Relaxed structures from a DFT study of an O dangling bond (backed by one Si) near the interface of SiO2 on the polar faces of 4H-SiC

They can include metastable forms and reference structures, such as a clean host or a free molecule. Learned potentials proposed many of the starting structures, and made any amorphous part.

A periodic cell (C91H7O63Si120, charge -1), relaxed in HSE06:
281
Lattice="11.0972 0 0 -0.4268 11.089 0 -0.8096 0.6209 25.9901" pbc="T T T"
C 4.056 4.633 0.51
C 3.162 7.623 0.633
C 7.961 1.047 0.742
C 4.933 1.632 0.655
C 0.965 5.299 0.731
C 6.151 6.863 0.71
C 8.269 9.031 0.712
C 10.848 0.113 0.777
C 1.884 2.381 0.771
C 10.01 3.051 0.803
C 7.029 3.89 0.788
C 9.182 6.068 0.811
C 0.179 8.29 0.814
C 5.301 9.817 0.79
C 2.315 10.561 0.77
Si 3.626 2.897 1.239
Si 2.748 5.85 1.176
Si 5.731 5.129 1.299
Si 4.87 8.085 1.337
Si 7.031 10.326 1.278
Si 1.456 0.661 1.39
Si 6.593 2.175 1.36
Si 0.603 3.578 1.395
Si 8.735 4.319 1.398
Si -0.229 6.584 1.443
Si 7.85 7.321 1.354
Si 1.892 8.819 1.351
Si 9.977 9.5 1.385
Si 4.032 11.043 1.369
Si 9.631 1.364 1.508
C 2.747 5.842 3.129
C 6.591 2.152 3.244
C 3.618 2.898 3.167
C 5.723 5.112 3.199
C 7.872 7.319 3.237
C 4.873 8.072 3.221
C 1.902 8.805 3.238
C 7.031 10.313 3.197
C 4.032 11.036 3.248
C 1.466 0.668 3.268
C 9.599 1.388 3.341
C 0.617 3.608 3.271
C 8.732 4.358 3.269
C -0.225 6.572 3.295
C 9.996 9.521 3.265
Si 5.306 3.387 3.848
Si 2.339 4.125 3.826
Si 4.444 6.341 3.827
Si 6.588 8.572 3.838
Si 6.168 0.429 3.867
Si 3.182 1.179 3.862
Si 0.208 1.895 3.927
Si 8.295 2.633 3.895
Si 10.442 4.844 3.897
Si 7.433 5.595 3.857
Si 1.494 7.072 3.855
Si 9.578 7.804 3.892
Si 3.603 9.307 3.87
Si 0.615 10.026 3.885
Si 8.722 10.75 3.905
C 5.31 3.381 5.745
C 2.342 4.126 5.735
C 7.438 5.596 5.746
C 4.451 6.344 5.728
C 1.492 7.074 5.748
C 6.586 8.566 5.736
C 6.167 0.417 5.756
C 3.182 1.174 5.761
C 0.199 1.897 5.798
C 8.294 2.632 5.772
C 10.44 4.85 5.772
C 9.581 7.808 5.771
C 3.605 9.305 5.761
C 0.619 10.03 5.777
C 8.721 10.754 5.782
Si 1.48 0.669 6.407
Si 9.576 1.396 6.389
Si 6.582 2.138 6.381
Si 3.611 2.893 6.391
Si 0.639 3.629 6.383
Si 8.725 4.362 6.375
Si 5.726 5.112 6.363
Si 2.761 5.845 6.386
Si -0.218 6.579 6.373
Si 7.861 7.329 6.364
Si 4.881 8.068 6.374
Si 1.905 8.799 6.393
Si 10.008 9.532 6.402
Si 7.012 10.278 6.4
Si 4.034 11.027 6.395
C 8.729 4.36 8.247
C 5.723 5.115 8.242
C -0.213 6.585 8.244
C 7.859 7.336 8.235
C 1.478 0.672 8.292
C 9.574 1.393 8.255
C 6.578 2.128 8.259
C 3.612 2.888 8.284
C 0.644 3.631 8.256
C 2.758 5.845 8.279
C 4.884 8.067 8.265
C 1.906 8.799 8.278
C 10.009 9.537 8.281
C 7.011 10.282 8.286
C 4.033 11.024 8.287
Si 6.989 3.86 8.837
Si 9.161 6.118 8.825
Si 7.872 0.921 8.92
Si 4.88 1.654 8.946
Si 1.909 2.404 8.928
Si 10.039 3.108 8.85
Si 4.031 4.61 8.922
Si 1.052 5.35 8.912
Si 6.161 6.834 8.891
Si 3.186 7.569 8.922
Si 0.197 8.304 8.904
Si 8.294 9.049 8.906
Si 5.306 9.787 8.927
Si 2.331 10.525 8.92
Si -0.666 11.269 8.911
C 10.051 3.096 10.704
C 6.98 3.849 10.682
C 9.161 6.124 10.667
C 7.876 0.925 10.822
C 1.906 2.413 10.825
C 4.035 4.611 10.822
C 1.051 5.347 10.813
C 6.163 6.833 10.781
C 3.19 7.572 10.823
C 0.193 8.299 10.789
C 8.293 9.048 10.793
C 5.306 9.788 10.826
C 2.327 10.527 10.802
C -0.671 11.278 10.793
C 4.877 1.653 10.869
Si 8.73 4.356 11.092
Si 1.47 0.678 11.41
Si 5.77 5.095 11.39
Si -0.259 6.564 11.397
Si 7.88 7.301 11.387
Si 1.893 8.805 11.43
Si 10.012 9.548 11.397
Si 7.018 10.283 11.443
Si 9.585 1.429 11.459
Si 6.605 2.166 11.457
Si 3.597 2.902 11.509
Si 0.602 3.627 11.457
Si 2.763 5.847 11.458
Si 4.899 8.064 11.47
Si 4.018 11.002 11.493
C 8.736 4.338 12.811
C 1.473 0.682 13.252
C 5.817 5.081 13.262
C -0.286 6.534 13.29
C 7.9 7.269 13.273
C 1.871 8.805 13.303
C 10.015 9.562 13.257
C 7.018 10.282 13.323
C 9.581 1.456 13.42
C 6.62 2.178 13.379
C 0.562 3.636 13.392
C 2.783 5.862 13.357
C 4.918 8.057 13.404
C 4.015 10.984 13.412
C 3.578 2.922 13.462
Si 10.191 4.792 13.842
Si 7.639 5.435 13.791
Si 9.595 7.818 13.837
Si 8.359 2.881 13.881
Si 4.557 6.298 13.923
Si 1.418 7.075 13.897
Si 0.608 10.065 13.902
Si 8.728 10.778 13.931
Si 6.169 0.43 13.978
Si 3.145 1.147 13.985
Si 0.226 1.884 13.992
Si 5.347 3.413 13.958
Si 2.242 4.198 14.044
Si 6.666 8.527 13.959
Si 3.552 9.218 14.044
C 8.72 4.406 15.129
H 1.255 7.135 15.344
O 4.808 6.157 15.545
O 9.544 7.937 15.461
O 0.628 10.256 15.537
O 8.728 10.497 15.547
O 6.077 0.435 15.586
O 2.92 1.026 15.601
O 0.448 1.72 15.612
O 5.517 3.627 15.581
O 6.999 8.546 15.582
O 1.996 4.49 15.654
O 3.326 8.925 15.653
Si 8.495 8.996 16.123
H 8.711 4.422 16.214
Si 1.462 0.598 16.253
Si 5.196 4.907 16.517
Si 2.406 5.125 17.098
O 2.454 6.74 17.08
Si 3.084 8.238 17.121
Si 6.32 0.746 17.152
O 7.574 1.716 17.285
O 3.889 4.565 17.393
O 6.289 5.262 17.64
O 8.765 8.907 17.681
O 4.984 1.463 17.758
O 4.543 8.182 17.797
O 6.109 10.373 17.842
O 1.288 11.488 17.829
O 10.16 1.385 18.073
O 2.083 9.073 18.071
O 1.531 4.583 18.339
Si 8.805 2.032 18.354
O 8.79 3.716 18.445
Si 5.611 9.053 18.629
O 8.984 6.434 18.663
Si 8.414 7.93 18.914
Si 1.492 10.314 18.934
O 6.8 8.031 19.027
Si 4.605 2.21 19.142
Si 5.938 5.025 19.246
O 3.041 2.602 19.257
O 5.493 3.496 19.438
Si 8.761 4.992 19.408
Si 1.923 3.685 19.646
H 4.913 5.948 19.729
O 0.1 9.986 19.666
O 8.081 1.521 19.782
O 4.911 9.554 19.984
O 7.299 5.187 20.096
O 0.607 2.956 20.22
O 9.079 8.536 20.241
O 2.541 10.628 20.157
O 4.971 1.158 20.304
O 9.845 4.806 20.595
Si 4.085 10.752 20.659
Si 10.081 9.677 20.783
O 2.458 4.654 20.874
Si 8.659 1.163 21.22
Si -0.481 3.551 21.263
O 9.202 10.942 21.264
O 9.581 2.416 21.727
O 1.061 6.692 21.764
O -0.26 9.013 22.07
O 7.37 0.934 22.224
Si 1.655 5.231 22.16
O 4.54 10.66 22.218
O 0.419 4.205 22.479
Si 0.192 7.636 22.746
Si 5.639 11.526 23.051
O 9.976 6.785 23.22
O 2.53 5.487 23.508
O 5.221 1.558 23.835
O 1.14 7.924 24.041
O 8.824 4.465 24.134
O 4.131 3.699 24.247
O 9.758 2.037 24.346
O 5.072 5.996 24.326
O 3.928 8.185 24.286
O 6.671 8.25 24.304
O 6.163 10.659 24.308
O 2.626 1.587 24.386
O 2.38 10.12 24.354
O 8.712 10.376 24.364
O -0.002 11.253 24.354
Si 9.594 5.877 24.485
Si 3.675 5.172 24.606
Si 4.087 2.199 24.754
Si 5.311 7.518 24.832
Si 2.43 8.563 24.769
Si 7.309 9.68 24.845
Si 1.498 11.326 24.917
Si 9.629 11.632 24.901
Si 8.793 3.124 25.067
O -0.1 5.664 25.313
O 7.442 2.148 25.359
O 8.559 6.767 25.371
H 0.991 3.009 25.667
H 6.248 4.497 25.684
H -0.65 8.866 25.71
H 4.463 10.451 25.688

A periodic cell (C91H7O63Si120, charge +1), relaxed in HSE06:
281
Lattice="11.0972 0 0 -0.4268 11.089 0 -0.8096 0.6209 25.9901" pbc="T T T"
C 4.058 4.633 0.507
C 3.167 7.624 0.63
C 7.965 1.048 0.735
C 4.934 1.632 0.654
C 0.966 5.297 0.722
C 6.155 6.862 0.707
C 8.274 9.031 0.708
C 10.851 0.113 0.774
C 1.886 2.381 0.768
C 10.012 3.05 0.798
C 7.03 3.889 0.784
C 9.186 6.065 0.804
C 0.184 8.29 0.81
C 5.304 9.817 0.786
C 2.318 10.561 0.766
Si 3.627 2.898 1.235
Si 2.751 5.854 1.171
Si 5.732 5.13 1.294
Si 4.873 8.087 1.332
Si 1.896 8.821 1.346
Si 7.032 10.328 1.272
Si 1.458 0.662 1.385
Si 6.592 2.175 1.355
Si 0.603 3.578 1.391
Si 8.735 4.318 1.393
Si -0.226 6.589 1.441
Si 7.851 7.325 1.35
Si 9.979 9.502 1.381
Si 4.032 11.044 1.364
Si 9.633 1.365 1.504
C 2.75 5.841 3.126
C 6.595 2.15 3.241
C 3.621 2.897 3.165
C 5.727 5.11 3.197
C 7.877 7.317 3.234
C 4.877 8.072 3.218
C 1.906 8.805 3.235
C 7.035 10.312 3.193
C 4.036 11.035 3.245
C 1.469 0.667 3.266
C 9.603 1.387 3.339
C 0.62 3.608 3.269
C 8.736 4.357 3.266
C -0.22 6.57 3.292
C 10.001 9.52 3.263
Si 5.308 3.387 3.843
Si 2.341 4.126 3.821
Si 4.447 6.342 3.822
Si 6.59 8.573 3.833
Si 6.17 0.428 3.862
Si 3.185 1.179 3.857
Si 0.21 1.895 3.923
Si 8.297 2.633 3.89
Si 10.444 4.844 3.892
Si 7.436 5.595 3.853
Si 1.499 7.073 3.851
Si 9.58 7.806 3.889
Si 3.606 9.308 3.865
Si 0.619 10.027 3.881
Si 8.725 10.751 3.9
C 5.314 3.379 5.742
C 2.346 4.124 5.734
C 7.443 5.595 5.744
C 4.455 6.342 5.726
C 1.496 7.072 5.746
C 6.591 8.564 5.732
C 6.171 0.415 5.754
C 3.186 1.171 5.759
C 0.203 1.896 5.797
C 8.298 2.63 5.771
C 10.444 4.848 5.77
C 9.586 7.806 5.769
C 3.609 9.303 5.759
C 0.624 10.028 5.775
C 8.725 10.752 5.78
Si 1.485 0.666 6.403
Si 9.581 1.394 6.384
Si 6.587 2.135 6.376
Si 3.615 2.89 6.386
Si 0.642 3.627 6.38
Si 8.729 4.359 6.37
Si 5.731 5.109 6.358
Si 2.766 5.842 6.381
Si -0.212 6.577 6.368
Si 7.866 7.326 6.359
Si 4.887 8.065 6.369
Si 1.911 8.796 6.388
Si 10.014 9.529 6.398
Si 7.017 10.275 6.395
Si 4.039 11.024 6.39
C 8.732 4.358 8.247
C 5.727 5.113 8.24
C -0.209 6.583 8.243
C 7.862 7.334 8.233
C 1.482 0.671 8.291
C 9.578 1.391 8.256
C 6.581 2.125 8.258
C 3.616 2.886 8.284
C 0.648 3.629 8.258
C 2.762 5.843 8.277
C 4.888 8.065 8.263
C 1.91 8.798 8.278
C 10.013 9.536 8.28
C 7.015 10.28 8.285
C 4.037 11.022 8.285
Si 10.043 3.105 8.85
Si 6.993 3.855 8.834
Si 9.167 6.116 8.822
Si 7.877 0.916 8.918
Si 4.886 1.65 8.944
Si 1.915 2.4 8.927
Si 4.037 4.607 8.919
Si 1.058 5.347 8.912
Si 6.167 6.831 8.888
Si 3.193 7.565 8.919
Si 0.203 8.3 8.902
Si 8.3 9.045 8.904
Si 5.311 9.782 8.924
Si 2.337 10.521 8.918
Si -0.659 11.265 8.909
C 10.057 3.092 10.709
C 6.982 3.847 10.681
C 9.164 6.123 10.666
C 7.88 0.923 10.822
C 1.91 2.412 10.826
C 4.039 4.609 10.821
C 1.055 5.345 10.814
C 6.166 6.831 10.78
C 3.194 7.57 10.821
C 0.196 8.297 10.788
C 8.296 9.046 10.793
C 5.309 9.785 10.825
C 2.331 10.524 10.801
C -0.667 11.276 10.794
C 4.881 1.651 10.868
Si 8.725 4.362 11.09
Si 1.471 0.68 11.412
Si 5.769 5.097 11.391
Si -0.258 6.564 11.401
Si 7.88 7.303 11.39
Si 1.894 8.805 11.43
Si 10.012 9.547 11.401
Si 7.019 10.283 11.446
Si 9.585 1.428 11.465
Si 6.606 2.167 11.459
Si 3.6 2.904 11.512
Si 0.604 3.628 11.463
Si 2.764 5.847 11.461
Si 4.9 8.064 11.472
Si 4.02 11.002 11.493
C 8.751 4.327 12.81
C 1.481 0.676 13.256
C 5.826 5.076 13.263
C -0.281 6.529 13.293
C 7.907 7.261 13.275
C 1.877 8.798 13.299
C 10.02 9.556 13.261
C 7.023 10.276 13.325
C 9.588 1.448 13.423
C 6.627 2.174 13.382
C 0.57 3.629 13.396
C 2.79 5.858 13.358
C 4.924 8.053 13.404
C 4.021 10.977 13.409
C 3.586 2.919 13.464
Si 10.196 4.792 13.849
Si 7.642 5.433 13.797
Si 9.598 7.814 13.848
Si 8.361 2.88 13.887
Si 4.56 6.296 13.93
Si 1.421 7.073 13.904
Si 0.614 10.057 13.903
Si 8.731 10.774 13.94
Si 6.171 0.427 13.98
Si 3.154 1.146 13.986
Si 0.229 1.881 14.003
Si 5.351 3.413 13.969
Si 6.667 8.524 13.966
Si 3.554 9.214 14.05
Si 2.245 4.198 14.053
C 8.721 4.408 15.13
H 1.257 7.138 15.35
O 4.812 6.156 15.547
O 9.543 7.937 15.471
O 0.645 10.24 15.536
O 6.073 0.435 15.587
O 2.937 1.019 15.602
O 0.45 1.696 15.624
O 5.525 3.629 15.588
O 7 8.548 15.586
O 8.732 10.499 15.557
O 1.988 4.491 15.656
O 3.324 8.925 15.653
Si 8.493 8.994 16.134
Si 1.488 0.578 16.247
H 8.71 4.439 16.215
Si 5.192 4.909 16.528
Si 2.398 5.129 17.103
O 2.446 6.743 17.079
Si 3.076 8.239 17.126
Si 6.269 0.737 17.156
O 7.526 1.729 17.299
O 3.879 4.563 17.392
O 4.944 1.466 17.749
O 6.28 5.266 17.654
O 8.759 8.925 17.694
O 4.536 8.181 17.796
O 1.248 11.492 17.832
O 6.089 10.38 17.855
O 10.094 1.483 17.981
O 2.074 9.085 18.064
O 1.514 4.582 18.334
Si 8.691 2.108 18.373
O 8.76 3.747 18.478
Si 5.59 9.054 18.642
O 8.966 6.455 18.687
Si 8.399 7.955 18.933
Si 1.48 10.314 18.941
O 6.788 8.044 19.036
Si 4.575 2.21 19.145
O 3.013 2.598 19.259
Si 5.906 5.027 19.257
O 5.488 3.484 19.426
Si 8.731 5.036 19.454
Si 1.9 3.689 19.647
H 4.869 5.938 19.733
O 0.072 10.008 19.657
O 8.137 1.479 19.782
O 4.882 9.55 19.99
O 7.262 5.198 20.118
O 0.56 2.971 20.197
O 2.519 10.637 20.162
O 4.962 1.153 20.292
O 9.06 8.562 20.26
O 9.82 4.826 20.622
Si 4.066 10.752 20.667
Si 10.086 9.678 20.805
O 2.445 4.644 20.872
Si 8.669 1.158 21.262
Si -0.495 3.57 21.28
O 9.226 10.957 21.293
O 9.558 2.437 21.733
O 1.062 6.689 21.76
O -0.24 9.012 22.07
O 7.357 0.933 22.215
Si 1.658 5.233 22.164
O 4.525 10.667 22.222
O 0.42 4.204 22.484
Si 0.201 7.632 22.75
Si 5.629 11.522 23.056
O 9.979 6.787 23.215
O 2.534 5.488 23.507
O 5.225 1.558 23.842
O 1.147 7.918 24.044
O 8.826 4.464 24.129
O 4.134 3.7 24.245
O 9.757 2.033 24.339
O 5.078 5.994 24.325
O 3.936 8.187 24.284
O 6.682 8.243 24.304
O 2.384 10.119 24.35
O 6.165 10.651 24.301
O 2.626 1.589 24.384
O 8.715 10.374 24.358
O 0 11.25 24.35
Si 9.594 5.876 24.477
Si 3.681 5.173 24.602
Si 4.085 2.2 24.751
Si 5.318 7.516 24.826
Si 2.438 8.563 24.763
Si 7.315 9.676 24.838
Si 1.501 11.326 24.909
Si 9.632 11.629 24.896
Si 8.795 3.122 25.06
O -0.1 5.669 25.311
O 7.444 2.144 25.356
O 8.566 6.767 25.372
H 0.994 3.011 25.663
H 6.25 4.496 25.68
H -0.646 8.865 25.706
H 4.467 10.449 25.684
